Relaxed structures from a DFT study of Sc in place of Al paired with a vacancy of N at the 180° domain wall on (11-20) in wurtzite AlN

They can include metastable forms and reference structures, such as a clean host or a free molecule. Learned potentials proposed many of the starting structures, and made any amorphous part.

The defect with the wall at one place (Al119N119Sc, charge +1), relaxed in r2SCAN+rVV10:
239
Lattice="9.9454 0 0 0 10.7515 0 -0.0003 2.6871 23.3518" pbc="T T T"
N 2.797 2.968 0.814
Al 4.711 2.978 0.819
N 7.768 2.968 0.815
Al 9.683 2.979 0.819
N 0.31 4.74 0.816
Al 2.225 4.73 0.819
N 5.282 4.741 0.815
Al 7.197 4.731 0.82
N 2.797 8.344 0.816
N 7.768 8.344 0.817
Al 4.712 8.354 0.82
Al 9.682 8.354 0.821
N 0.31 10.116 0.814
Al 2.225 10.106 0.818
N 5.282 10.117 0.815
Al 7.197 10.106 0.82
N 2.81 0.276 2.342
Al 4.7 0.274 2.337
N 7.781 0.276 2.347
Al 9.671 0.274 2.334
N 0.323 2.058 2.344
Al 2.213 2.06 2.336
N 5.296 2.058 2.345
Al 7.185 2.061 2.338
Al 4.699 5.649 2.338
Al 9.671 5.649 2.338
N 2.809 5.651 2.345
N 7.782 5.652 2.346
N 0.323 7.433 2.345
Al 2.213 7.436 2.337
N 5.296 7.434 2.346
Al 7.185 7.436 2.34
N 2.807 2.96 3.892
Al 4.704 2.961 3.89
N 7.779 2.96 3.894
Al 9.677 2.961 3.889
N 0.32 4.751 3.893
Al 2.217 4.75 3.89
N 5.293 4.751 3.895
Al 7.19 4.751 3.892
N 2.808 8.335 3.892
Al 4.705 8.335 3.891
N 7.78 8.335 3.897
Al 9.677 8.335 3.889
N 0.321 10.126 3.886
Al 2.219 10.126 3.885
N 5.295 10.126 3.895
Al 7.191 10.126 3.893
N 0.323 2.062 5.442
Al 2.22 2.063 5.434
N 5.295 2.063 5.445
Al 7.192 2.066 5.439
N 2.809 5.648 5.444
Al 4.706 5.648 5.439
N 7.781 5.649 5.447
Al 9.679 5.646 5.437
N 0.324 7.437 5.441
Al 2.22 7.438 5.435
N 5.296 7.439 5.447
Al 7.194 7.44 5.442
N 2.814 11.025 5.437
Al 4.71 11.023 5.437
Al 9.678 11.025 5.424
N 7.78 11.025 5.452
N 2.806 2.959 6.993
Al 4.702 2.964 6.981
N 7.782 2.96 6.998
Al 9.679 2.959 6.982
N 0.321 4.747 6.993
Al 2.218 4.75 6.984
N 5.295 4.753 6.997
Al 7.191 4.754 6.99
N 2.81 8.337 6.994
Al 4.707 8.335 6.987
N 7.788 8.337 7.001
Al 9.685 8.336 6.981
N 0.324 10.131 6.972
Al 2.222 10.127 6.97
N 5.305 10.125 7
Al 7.199 10.122 6.995
Al 2.216 2.064 8.537
N 5.297 2.064 8.541
Al 7.184 2.064 8.537
N 2.815 5.65 8.539
Al 9.671 5.65 8.532
Al 4.704 5.652 8.542
N 0.326 7.423 8.532
Al 2.218 7.427 8.533
N 5.31 7.439 8.545
Al 7.196 7.447 8.547
N 2.838 11.032 8.524
Al 4.724 11.035 8.527
Al 9.679 11.022 8.512
N 0.322 2.06 8.552
N 7.781 5.656 8.552
N 7.782 11.026 8.574
Al 9.665 3.02 10.049
N 0.383 10.057 9.97
Al 2.27 10.065 9.998
N 2.796 2.982 10.066
Al 4.721 2.994 10.054
N 7.747 2.961 10.075
Al 2.221 4.748 10.062
Al 7.191 4.74 10.072
N 0.307 4.767 10.07
N 5.282 4.754 10.08
N 2.831 8.319 10.068
Al 4.742 8.327 10.075
Al 9.691 8.327 10.053
N 7.767 8.369 10.096
N 5.302 10.135 10.12
Al 7.2 10.143 10.126
Al 7.86 2.049 11.712
Al 2.886 2.137 11.712
N 4.823 2.076 11.7
N 9.77 2.199 11.719
N 2.324 5.647 11.715
Al 0.407 5.665 11.721
Al 5.384 5.659 11.724
N 7.301 5.653 11.715
Al 2.902 7.408 11.715
N 4.817 7.427 11.72
Al 7.872 7.417 11.719
N 9.786 7.436 11.715
Sc 0.397 11.036 11.735
N 2.621 10.996 11.659
Al 4.734 10.993 11.653
N 7.283 2.944 13.245
Al 5.396 2.95 13.248
N 4.8 4.737 13.248
Al 7.88 4.749 13.246
N 7.28 8.339 13.242
Al 0.411 3.007 13.282
N 2.302 2.965 13.26
Al 2.91 4.757 13.254
N 9.768 4.776 13.267
Al 0.413 8.28 13.285
N 2.303 8.31 13.255
Al 5.396 8.32 13.251
Al 2.896 10.067 13.331
N 4.793 10.101 13.272
Al 7.888 10.101 13.293
N 9.749 10.042 13.396
Al 2.901 2.063 14.816
N 4.795 2.058 14.794
Al 7.876 2.063 14.811
N 9.773 2.06 14.807
Al 0.418 5.639 14.831
N 2.316 5.636 14.808
Al 5.388 5.636 14.809
N 7.282 5.637 14.797
Al 2.907 7.42 14.822
N 4.802 7.431 14.801
Al 7.874 7.426 14.817
N 9.767 7.414 14.832
N 2.303 11.02 14.814
Al 5.386 11.025 14.808
N 7.279 11.025 14.795
Al 0.407 11.018 14.877
Al 0.415 2.954 16.374
N 2.311 2.952 16.357
Al 5.386 2.954 16.359
N 7.284 2.953 16.351
Al 2.903 4.743 16.367
N 4.799 4.744 16.354
Al 7.872 4.746 16.361
N 9.77 4.739 16.365
Al 0.412 8.328 16.376
N 2.312 8.332 16.355
Al 5.386 8.329 16.36
N 7.284 8.332 16.352
Al 2.904 10.12 16.379
N 4.8 10.125 16.351
Al 7.871 10.12 16.372
N 9.765 10.12 16.398
N 4.798 2.059 17.904
Al 0.414 5.641 17.919
N 2.312 5.643 17.907
Al 5.387 5.643 17.912
N 7.284 5.644 17.904
Al 2.901 7.434 17.916
N 4.798 7.435 17.904
Al 7.873 7.434 17.915
N 9.77 7.431 17.915
Al 0.415 11.02 17.939
N 2.312 11.021 17.914
Al 5.385 11.02 17.914
N 7.281 11.021 17.906
Al 2.902 12.812 17.917
Al 7.872 12.812 17.914
N 9.77 12.809 17.914
Al 0.415 2.958 19.466
N 2.313 2.956 19.459
Al 5.388 2.957 19.46
N 7.285 2.956 19.457
Al 2.902 4.747 19.462
N 4.799 4.748 19.457
Al 7.874 4.747 19.461
N 9.771 4.747 19.462
Al 0.415 8.331 19.467
N 2.313 8.332 19.459
Al 5.388 8.332 19.46
N 7.285 8.332 19.457
Al 2.903 10.122 19.467
N 4.799 10.123 19.458
Al 7.873 10.123 19.464
N 9.77 10.122 19.473
Al 0.42 5.647 21.017
N 2.31 5.649 21.007
Al 5.393 5.647 21.014
N 7.282 5.649 21.006
Al 2.907 7.433 21.016
N 4.796 7.432 21.006
Al 7.879 7.434 21.015
N 9.768 7.431 21.011
Al 0.42 11.023 21.023
N 2.31 11.025 21.01
Al 5.393 11.023 21.015
N 7.282 11.025 21.008
Al 2.907 12.81 21.016
N 4.796 12.808 21.006
Al 7.878 12.81 21.015
N 9.768 12.807 21.009
Al 0.408 2.978 22.534
N 2.323 2.967 22.536
Al 5.381 2.977 22.533
N 7.295 2.966 22.537
Al 2.895 4.729 22.533
N 4.809 4.74 22.536
Al 7.866 4.729 22.533
N 9.781 4.739 22.538
N 2.322 8.342 22.537
N 7.295 8.342 22.537
Al 0.407 8.353 22.535
Al 5.381 8.352 22.533
Al 2.895 10.104 22.535
N 4.809 10.115 22.537
Al 7.866 10.105 22.535
N 9.781 10.114 22.542

The defect with the wall at one place (Al119N119Sc, charge +1), relaxed in r2SCAN+rVV10:
239
Lattice="9.9454 0 0 0 10.7515 0 -0.0003 2.6871 23.3518" pbc="T T T"
N 2.804 2.968 0.817
Al 4.718 2.978 0.821
N 7.775 2.968 0.818
Al 9.69 2.979 0.821
N 0.317 4.74 0.818
Al 2.231 4.73 0.822
N 5.289 4.741 0.818
Al 7.203 4.731 0.822
N 2.804 8.344 0.818
N 7.775 8.344 0.819
Al 4.718 8.354 0.822
Al 9.689 8.354 0.822
N 0.317 10.116 0.814
Al 2.231 10.106 0.82
N 5.289 10.117 0.817
Al 7.203 10.106 0.821
N 2.817 0.276 2.344
Al 4.706 0.273 2.339
N 7.788 0.276 2.347
Al 9.678 0.274 2.332
N 0.329 2.058 2.345
Al 2.22 2.06 2.338
N 5.302 2.058 2.348
Al 7.192 2.06 2.34
Al 4.706 5.649 2.341
Al 9.678 5.649 2.339
N 2.816 5.651 2.348
N 7.788 5.651 2.349
N 0.33 7.432 2.346
Al 2.219 7.435 2.34
N 5.302 7.433 2.349
Al 7.192 7.435 2.341
N 2.814 2.959 3.894
Al 4.711 2.96 3.893
N 7.786 2.959 3.897
Al 9.684 2.961 3.889
N 0.327 4.75 3.893
Al 2.224 4.75 3.892
Al 7.197 4.75 3.894
N 5.3 4.75 3.897
N 2.814 8.334 3.896
Al 4.711 8.334 3.894
N 7.786 8.334 3.898
Al 9.684 8.334 3.889
N 0.328 10.124 3.882
Al 2.225 10.125 3.886
N 5.301 10.125 3.895
Al 7.196 10.125 3.891
N 0.329 2.061 5.441
Al 2.227 2.062 5.436
N 5.302 2.062 5.448
Al 7.198 2.064 5.44
N 2.815 5.647 5.447
Al 4.712 5.646 5.441
Al 9.685 5.644 5.436
N 0.329 7.434 5.44
Al 2.226 7.437 5.438
N 5.301 7.438 5.45
Al 7.199 7.437 5.442
N 2.819 11.024 5.438
Al 4.715 11.023 5.437
N 7.786 11.024 5.448
Al 9.684 11.024 5.417
N 7.787 5.646 5.45
N 2.815 2.958 6.996
Al 4.712 2.961 6.988
N 7.792 2.957 7.001
Al 9.689 2.956 6.984
N 0.329 4.742 6.99
Al 2.227 4.749 6.989
N 5.302 4.749 7
Al 7.198 4.749 6.992
N 2.814 8.336 6.999
Al 4.712 8.332 6.992
N 7.79 8.334 7.004
Al 9.69 8.333 6.981
N 0.329 10.127 6.958
Al 2.226 10.127 6.971
N 5.307 10.123 6.999
Al 7.199 10.12 6.985
Al 2.23 2.068 8.539
N 5.308 2.065 8.548
Al 7.198 2.067 8.538
N 2.821 5.643 8.547
Al 4.715 5.643 8.543
Al 9.68 5.641 8.525
N 0.326 7.415 8.526
Al 2.224 7.425 8.532
Al 7.196 7.433 8.54
N 2.836 11.03 8.528
Al 4.724 11.032 8.528
Al 9.686 11.019 8.492
N 0.329 2.061 8.554
N 7.782 5.641 8.557
N 5.305 7.439 8.553
N 7.784 11.021 8.564
N 0.371 10.032 9.937
Al 2.253 10.082 10.016
N 7.784 2.944 10.11
N 2.837 2.976 10.09
Al 4.724 2.964 10.092
Al 9.677 3 10.08
N 5.307 4.745 10.107
Al 7.192 4.749 10.111
N 0.329 4.775 10.086
Al 2.221 4.764 10.097
N 2.831 8.316 10.099
Al 4.714 8.316 10.105
N 7.783 8.346 10.117
Al 9.679 8.293 10.069
N 5.287 10.131 10.122
Al 7.181 10.116 10.088
N 5.281 2.025 11.637
Al 7.215 2.019 11.635
Al 2.263 2.141 11.637
N 0.341 2.23 11.642
N 2.799 5.653 11.642
Al 4.716 5.66 11.631
N 7.778 5.651 11.639
Al 9.694 5.665 11.633
N 0.309 7.441 11.637
Al 2.227 7.417 11.634
N 5.287 7.425 11.638
Al 7.198 7.41 11.639
N 2.636 11.027 11.646
Al 4.653 11.037 11.632
Sc 0.13 11.009 11.673
N 7.305 2.948 13.261
Al 0.436 3.031 13.315
N 2.354 2.982 13.298
Al 5.385 2.972 13.282
Al 2.913 4.748 13.293
N 4.826 4.739 13.267
Al 7.875 4.73 13.279
N 9.787 4.772 13.289
Al 0.402 8.294 13.317
N 2.314 8.332 13.281
Al 5.364 8.348 13.274
N 7.282 8.341 13.273
Al 2.875 10.091 13.312
N 4.777 10.123 13.256
Al 7.873 10.078 13.343
N 9.734 10.044 13.407
Al 2.915 2.062 14.824
N 4.803 2.057 14.805
Al 7.885 2.062 14.809
N 9.778 2.06 14.807
Al 0.427 5.644 14.831
Al 5.397 5.645 14.806
N 7.284 5.641 14.803
N 2.318 5.651 14.816
Al 2.91 7.432 14.82
N 4.799 7.435 14.802
Al 7.875 7.424 14.818
N 9.763 7.412 14.838
N 2.304 11.026 14.819
Al 5.378 11.024 14.806
N 7.27 11.029 14.81
Al 0.416 11.024 14.877
Al 0.422 2.957 16.379
N 2.318 2.956 16.364
Al 5.395 2.958 16.366
N 7.293 2.954 16.353
Al 2.91 4.748 16.372
N 4.806 4.748 16.354
Al 7.88 4.747 16.367
N 9.777 4.742 16.367
Al 0.415 8.331 16.382
N 2.313 8.334 16.361
Al 5.389 8.331 16.365
N 7.286 8.332 16.357
Al 2.904 10.121 16.379
N 4.8 10.124 16.352
Al 7.873 10.12 16.382
N 9.767 10.123 16.399
Al 2.907 2.062 17.921
N 4.804 2.061 17.907
Al 7.878 2.062 17.917
Al 0.42 5.643 17.922
N 2.318 5.645 17.912
Al 5.392 5.644 17.914
N 7.29 5.644 17.908
Al 2.905 7.436 17.919
N 4.802 7.436 17.907
Al 7.877 7.435 17.919
N 9.774 7.433 17.919
Al 0.42 11.022 17.942
N 2.318 11.023 17.917
Al 5.388 11.021 17.916
N 7.284 11.023 17.913
N 9.775 12.81 17.916
Al 0.421 2.959 19.469
N 2.319 2.958 19.463
Al 5.394 2.958 19.463
N 7.291 2.958 19.46
Al 2.909 4.749 19.466
N 4.805 4.749 19.459
Al 7.88 4.748 19.464
N 9.777 4.748 19.465
Al 0.42 8.332 19.471
N 2.318 8.333 19.463
Al 5.393 8.333 19.463
N 7.29 8.333 19.461
Al 2.908 10.123 19.47
N 4.804 10.124 19.46
Al 7.878 10.124 19.469
N 9.775 10.123 19.475
Al 0.426 5.648 21.02
Al 5.399 5.648 21.016
N 7.288 5.65 21.009
N 2.316 5.65 21.01
Al 2.913 7.434 21.019
N 4.802 7.432 21.009
Al 7.885 7.434 21.018
N 9.774 7.431 21.014
Al 0.426 11.024 21.026
N 2.316 11.026 21.013
Al 5.398 11.024 21.018
N 7.287 11.026 21.012
Al 2.913 12.81 21.018
N 4.803 12.808 21.009
Al 7.885 12.81 21.017
N 9.775 12.808 21.011
Al 0.415 2.978 22.535
N 2.329 2.968 22.539
Al 5.387 2.978 22.535
N 7.301 2.967 22.539
Al 2.901 4.73 22.536
N 4.816 4.74 22.539
Al 7.873 4.729 22.536
N 9.787 4.74 22.54
N 2.329 8.343 22.54
N 7.301 8.343 22.54
Al 0.414 8.353 22.538
Al 5.387 8.353 22.536
Al 2.901 10.104 22.538
N 4.816 10.115 22.54
Al 7.872 10.105 22.538
N 9.787 10.114 22.544

The defect with the wall at one place (Al119N119Sc, charge +1), relaxed in r2SCAN+rVV10:
239
Lattice="9.9454 0 0 0 10.7515 0 -0.0003 2.6871 23.3518" pbc="T T T"
N 2.804 2.967 0.818
Al 4.719 2.978 0.822
N 7.776 2.967 0.819
Al 9.691 2.979 0.821
N 0.318 4.741 0.818
Al 2.232 4.729 0.822
N 5.29 4.741 0.819
Al 7.205 4.73 0.822
N 2.804 8.342 0.819
N 7.776 8.342 0.819
Al 4.719 8.354 0.823
Al 9.691 8.354 0.822
N 0.317 10.116 0.815
Al 2.232 10.105 0.821
N 5.29 10.117 0.818
Al 7.205 10.105 0.822
N 2.815 0.274 2.348
Al 4.705 0.273 2.341
N 7.787 0.274 2.349
Al 9.677 0.273 2.336
N 0.328 2.057 2.348
Al 2.219 2.059 2.34
N 5.301 2.058 2.35
Al 7.191 2.059 2.341
N 2.815 5.65 2.349
Al 4.705 5.648 2.342
Al 9.678 5.648 2.34
N 0.329 7.432 2.347
Al 2.219 7.434 2.341
Al 7.191 7.434 2.341
N 7.787 5.65 2.35
N 5.301 7.433 2.35
N 2.811 2.957 3.898
Al 4.707 2.958 3.895
N 7.783 2.957 3.9
Al 9.681 2.959 3.892
N 0.324 4.748 3.896
Al 2.222 4.748 3.894
N 5.297 4.749 3.899
Al 7.194 4.748 3.895
N 2.811 8.332 3.898
Al 4.707 8.333 3.896
N 7.783 8.333 3.9
Al 9.681 8.333 3.891
N 0.324 10.124 3.889
Al 2.222 10.123 3.891
N 5.297 10.124 3.899
Al 7.193 10.123 3.893
N 0.324 2.059 5.446
Al 2.222 2.061 5.441
Al 7.193 2.062 5.442
Al 4.707 5.644 5.444
Al 9.681 5.643 5.439
N 0.324 7.433 5.444
Al 2.221 7.435 5.441
Al 7.194 7.435 5.442
N 2.812 11.021 5.447
Al 4.708 11.021 5.441
Al 9.68 11.022 5.426
N 5.296 2.06 5.451
N 2.81 5.645 5.45
N 7.783 5.644 5.452
N 5.297 7.436 5.452
N 7.782 11.022 5.452
N 2.808 2.955 7.001
Al 4.705 2.958 6.992
N 7.783 2.953 7.006
Al 9.681 2.955 6.988
N 0.323 4.742 6.995
Al 2.221 4.747 6.993
N 5.296 4.747 7.003
Al 7.191 4.746 6.993
N 2.808 8.333 7.001
Al 4.705 8.331 6.995
N 7.782 8.332 7.005
Al 9.682 8.33 6.984
N 0.321 10.123 6.973
Al 2.219 10.123 6.985
N 5.297 10.124 7.005
Al 7.191 10.119 6.985
Al 2.219 2.064 8.546
Al 7.188 2.063 8.545
Al 4.707 5.641 8.547
Al 9.679 5.64 8.533
N 0.32 7.42 8.533
Al 2.219 7.43 8.541
Al 7.19 7.427 8.54
N 2.808 11.024 8.545
Al 4.694 11.028 8.534
Al 9.688 11.015 8.508
N 0.317 2.059 8.555
N 5.296 2.06 8.554
N 2.812 5.643 8.551
N 7.78 5.638 8.556
N 5.297 7.436 8.556
N 7.781 11.019 8.569
N 0.347 10.063 10.001
Al 7.129 10.084 10.042
N 7.781 2.936 10.118
N 2.811 2.962 10.099
Al 4.697 2.963 10.088
Al 9.688 2.993 10.086
N 5.297 4.746 10.108
N 0.32 4.773 10.095
Al 2.219 4.756 10.098
Al 7.19 4.752 10.104
N 2.809 8.32 10.105
Al 4.694 8.312 10.103
N 7.78 8.337 10.114
Al 9.688 8.298 10.077
Al 2.232 10.107 10.076
N 5.266 10.126 10.112
N 5.274 2.05 11.659
Al 2.233 2.095 11.665
Al 7.133 2.109 11.669
N 0.357 2.188 11.66
N 2.81 5.647 11.658
Al 4.7 5.642 11.662
N 7.788 5.643 11.657
Al 9.68 5.648 11.662
N 0.323 7.438 11.656
Al 2.217 7.432 11.662
N 5.3 7.43 11.656
Al 7.186 7.423 11.663
N 2.759 11.024 11.661
Al 4.663 11.021 11.664
Sc 9.674 11.026 11.667
N 7.777 2.95 13.189
N 2.805 2.976 13.202
Al 4.708 2.988 13.202
Al 9.701 3.016 13.213
Al 2.228 4.741 13.195
N 5.295 4.741 13.188
Al 7.205 4.734 13.191
N 0.31 4.771 13.207
N 2.806 8.332 13.191
Al 4.71 8.336 13.186
N 7.777 8.344 13.181
Al 9.701 8.313 13.213
Al 2.243 10.092 13.223
N 5.268 10.12 13.186
Al 7.153 10.076 13.223
N 0.335 10.055 13.304
Al 7.88 2.036 14.841
Al 2.909 2.054 14.844
N 4.825 2.062 14.825
N 9.795 2.052 14.824
N 7.306 5.648 14.822
N 2.337 5.656 14.83
Al 5.39 5.663 14.835
Al 2.909 7.416 14.841
N 4.827 7.431 14.822
Al 7.873 7.411 14.846
N 9.779 7.418 14.843
N 2.356 11.039 14.838
N 7.296 11.025 14.817
Al 5.371 11.051 14.845
Al 0.423 5.667 14.853
Al 0.444 11.044 14.885
Al 0.433 2.962 16.367
N 2.322 2.965 16.362
Al 5.407 2.963 16.362
N 7.298 2.958 16.355
Al 2.92 4.749 16.363
N 4.81 4.747 16.357
Al 7.892 4.746 16.36
N 9.781 4.742 16.363
Al 0.431 8.337 16.365
N 2.322 8.34 16.356
Al 5.404 8.335 16.361
N 7.294 8.338 16.357
Al 2.923 10.123 16.372
N 4.812 10.121 16.36
Al 7.893 10.12 16.365
N 9.78 10.123 16.38
Al 2.916 2.063 17.919
N 4.813 2.063 17.906
Al 7.889 2.062 17.918
N 9.786 2.062 17.91
Al 0.428 5.646 17.92
N 2.326 5.647 17.908
Al 5.401 5.647 17.915
N 7.298 5.646 17.905
Al 2.913 7.438 17.917
N 4.811 7.439 17.906
Al 7.888 7.436 17.917
N 9.785 7.438 17.91
Al 0.429 11.023 17.932
N 2.327 11.023 17.913
Al 5.402 11.023 17.919
N 7.298 11.022 17.905
Al 0.429 2.96 19.464
N 2.326 2.959 19.461
Al 5.401 2.959 19.462
N 7.298 2.958 19.459
Al 7.887 4.75 19.462
Al 2.915 4.75 19.463
N 4.812 4.75 19.459
N 9.784 4.75 19.462
Al 0.428 8.334 19.465
N 2.326 8.334 19.46
Al 5.4 8.334 19.462
N 7.298 8.334 19.459
Al 2.915 10.125 19.466
N 4.813 10.126 19.46
Al 7.886 10.125 19.463
N 9.783 10.125 19.468
Al 0.431 5.649 21.018
Al 5.404 5.649 21.016
N 2.321 5.65 21.009
N 7.294 5.65 21.008
Al 2.918 7.435 21.017
N 4.808 7.434 21.008
Al 7.89 7.435 21.017
N 9.78 7.433 21.01
Al 0.431 11.024 21.021
N 2.322 11.026 21.011
Al 5.404 11.024 21.017
N 7.294 11.026 21.009
Al 2.918 12.811 21.017
N 4.808 12.809 21.008
Al 7.89 12.811 21.016
N 9.78 12.809 21.009
Al 0.418 2.979 22.535
N 2.333 2.967 22.54
Al 5.39 2.978 22.535
N 7.305 2.966 22.54
Al 2.905 4.729 22.535
N 4.819 4.741 22.539
Al 7.876 4.729 22.535
N 9.791 4.741 22.54
N 2.333 8.342 22.54
N 7.305 8.342 22.54
Al 0.418 8.354 22.536
Al 5.39 8.353 22.535
Al 2.905 10.105 22.537
N 4.819 10.117 22.54
Al 7.876 10.105 22.536
N 9.791 10.116 22.541

The defect with the wall at one place (Al119N119Sc, charge +1), relaxed in r2SCAN+rVV10:
239
Lattice="9.9454 0 0 0 10.7515 0 -0.0003 2.6871 23.3518" pbc="T T T"
N 2.804 2.967 0.818
Al 4.719 2.979 0.822
N 7.776 2.967 0.818
Al 9.691 2.979 0.821
N 0.318 4.741 0.818
Al 2.233 4.73 0.822
N 5.29 4.742 0.818
Al 7.205 4.73 0.822
N 2.804 8.343 0.818
N 7.776 8.343 0.819
Al 4.719 8.354 0.823
Al 9.691 8.354 0.822
N 0.317 10.117 0.815
Al 2.232 10.105 0.821
N 5.29 10.117 0.818
Al 7.204 10.106 0.822
N 2.815 0.275 2.347
Al 4.705 0.273 2.341
N 7.787 0.275 2.349
Al 9.677 0.273 2.336
N 0.328 2.058 2.347
Al 2.219 2.06 2.34
N 5.301 2.058 2.35
Al 7.191 2.06 2.341
Al 4.705 5.649 2.342
Al 9.678 5.649 2.34
N 2.815 5.65 2.349
N 7.787 5.651 2.35
N 0.329 7.433 2.348
Al 2.219 7.435 2.341
Al 7.191 7.435 2.342
N 5.301 7.434 2.35
N 2.811 2.958 3.897
Al 4.707 2.959 3.895
N 7.783 2.958 3.899
Al 9.681 2.96 3.892
N 0.324 4.75 3.896
Al 2.222 4.749 3.895
Al 7.194 4.75 3.896
N 5.297 4.75 3.899
N 2.811 8.333 3.898
Al 4.708 8.334 3.896
N 7.783 8.334 3.9
Al 9.681 8.334 3.892
N 0.324 10.125 3.889
Al 2.222 10.124 3.892
N 5.297 10.126 3.899
Al 7.193 10.125 3.894
N 0.324 2.061 5.446
Al 2.222 2.062 5.441
Al 7.193 2.064 5.442
N 2.81 5.646 5.45
Al 4.707 5.646 5.444
Al 9.681 5.644 5.44
N 0.324 7.435 5.445
Al 2.221 7.437 5.442
Al 7.194 7.437 5.443
N 2.812 11.022 5.446
Al 4.708 11.022 5.441
Al 9.68 11.023 5.426
N 5.296 2.062 5.451
N 7.783 5.646 5.452
N 5.297 7.438 5.453
N 7.782 11.024 5.452
N 2.808 2.957 7
Al 4.705 2.96 6.992
N 7.782 2.956 7.005
Al 9.681 2.957 6.988
N 0.323 4.744 6.995
Al 2.221 4.749 6.993
N 5.296 4.749 7.003
Al 7.191 4.749 6.994
N 2.808 8.334 7.002
Al 4.705 8.333 6.996
N 7.782 8.335 7.005
Al 9.682 8.332 6.985
N 0.321 10.124 6.973
Al 2.219 10.124 6.985
N 5.297 10.126 7.005
Al 7.191 10.121 6.987
Al 2.218 2.064 8.544
Al 7.188 2.066 8.543
Al 4.707 5.644 8.547
Al 9.678 5.643 8.533
N 0.321 7.422 8.534
Al 2.219 7.431 8.541
Al 7.19 7.432 8.541
N 2.81 11.025 8.544
Al 4.696 11.03 8.535
Al 9.686 11.018 8.506
N 0.317 2.061 8.554
N 5.296 2.062 8.554
N 2.812 5.644 8.551
N 7.779 5.643 8.556
N 5.297 7.439 8.557
N 7.78 11.022 8.568
N 0.35 10.064 9.998
N 7.78 2.945 10.113
N 2.81 2.963 10.098
Al 4.697 2.964 10.089
Al 9.687 2.993 10.086
N 5.297 4.748 10.108
N 0.319 4.773 10.095
Al 2.219 4.758 10.1
Al 7.19 4.757 10.105
N 2.81 8.321 10.106
Al 4.696 8.314 10.106
N 7.78 8.343 10.116
Al 9.687 8.298 10.079
Al 2.234 10.108 10.075
N 5.268 10.127 10.113
Al 7.135 10.098 10.057
Al 2.235 2.096 11.659
N 5.268 2.056 11.66
Al 7.135 2.112 11.657
N 0.351 2.188 11.661
N 2.805 5.642 11.66
Al 4.702 5.64 11.658
N 7.783 5.642 11.661
Al 9.683 5.647 11.659
N 0.317 7.444 11.662
Al 2.218 7.433 11.659
N 5.296 7.435 11.661
Al 7.188 7.429 11.659
N 2.753 11.018 11.662
Al 4.667 11.02 11.659
Sc 9.688 11.018 11.665
N 7.786 2.946 13.203
N 2.816 2.967 13.22
Al 4.696 2.967 13.234
Al 9.685 2.996 13.237
N 5.302 4.744 13.209
N 0.326 4.769 13.223
Al 2.217 4.756 13.223
Al 7.188 4.752 13.218
N 2.815 8.323 13.215
Al 4.694 8.314 13.219
N 7.787 8.343 13.205
Al 9.686 8.3 13.248
N 5.273 10.123 13.208
N 0.361 10.057 13.331
Al 2.235 10.105 13.252
Al 7.13 10.086 13.281
Al 2.231 2.047 14.748
Al 7.205 2.043 14.748
N 0.313 2.056 14.746
N 5.297 2.053 14.742
N 7.775 5.645 14.743
N 2.809 5.652 14.747
Al 4.72 5.663 14.746
N 5.295 7.428 14.741
N 7.784 11.028 14.73
Al 9.691 5.659 14.761
N 0.314 7.412 14.768
Al 2.23 7.411 14.754
Al 7.204 7.406 14.753
N 2.808 11.037 14.755
Al 9.709 11.038 14.792
Al 4.708 11.052 14.758
Al 0.421 2.978 16.396
N 2.334 2.966 16.378
Al 5.393 2.977 16.39
N 7.31 2.96 16.374
Al 2.908 4.729 16.389
N 4.824 4.74 16.375
Al 7.876 4.726 16.393
N 9.789 4.736 16.384
N 2.334 8.345 16.377
N 7.307 8.338 16.373
Al 0.419 8.353 16.398
Al 5.39 8.35 16.388
Al 2.908 10.105 16.396
N 4.826 10.117 16.375
Al 7.876 10.098 16.401
N 9.782 10.116 16.405
Al 2.918 2.06 17.912
Al 0.432 5.647 17.913
N 2.323 5.649 17.907
Al 5.404 5.647 17.91
N 7.294 5.649 17.908
Al 2.917 7.435 17.911
N 4.808 7.433 17.907
Al 7.892 7.432 17.912
N 9.781 7.432 17.913
Al 0.433 11.024 17.927
N 2.323 11.026 17.912
Al 5.403 11.024 17.913
N 7.292 11.026 17.909
N 4.809 12.809 17.907
Al 7.892 12.81 17.913
N 9.782 12.808 17.913
Al 0.429 2.96 19.466
N 2.326 2.957 19.458
Al 5.401 2.959 19.463
N 7.298 2.956 19.457
Al 2.915 4.749 19.463
Al 7.888 4.748 19.464
N 4.812 4.75 19.457
N 9.785 4.75 19.46
Al 0.429 8.334 19.467
N 2.326 8.332 19.459
Al 5.401 8.334 19.463
N 7.298 8.332 19.457
Al 2.916 10.123 19.467
N 4.812 10.125 19.459
Al 7.888 10.123 19.466
N 9.784 10.125 19.467
Al 0.431 5.648 21.017
N 2.321 5.65 21.008
Al 5.404 5.648 21.015
N 7.294 5.65 21.008
Al 2.917 7.434 21.016
N 4.808 7.433 21.008
Al 7.89 7.435 21.016
N 9.78 7.432 21.01
Al 0.431 11.024 21.021
N 2.322 11.026 21.01
Al 5.403 11.023 21.016
N 7.293 11.026 21.009
Al 2.918 12.811 21.016
N 4.808 12.809 21.007
Al 7.89 12.811 21.016
N 9.78 12.809 21.009
Al 0.418 2.978 22.535
N 2.333 2.966 22.539
Al 5.39 2.978 22.535
N 7.305 2.966 22.539
Al 2.904 4.729 22.535
N 4.819 4.741 22.539
Al 7.876 4.729 22.535
N 9.791 4.741 22.539
N 2.333 8.342 22.539
N 7.305 8.342 22.539
Al 0.417 8.353 22.536
Al 5.39 8.353 22.535
Al 2.904 10.104 22.537
N 4.819 10.116 22.54
Al 7.876 10.105 22.536
N 9.791 10.116 22.541
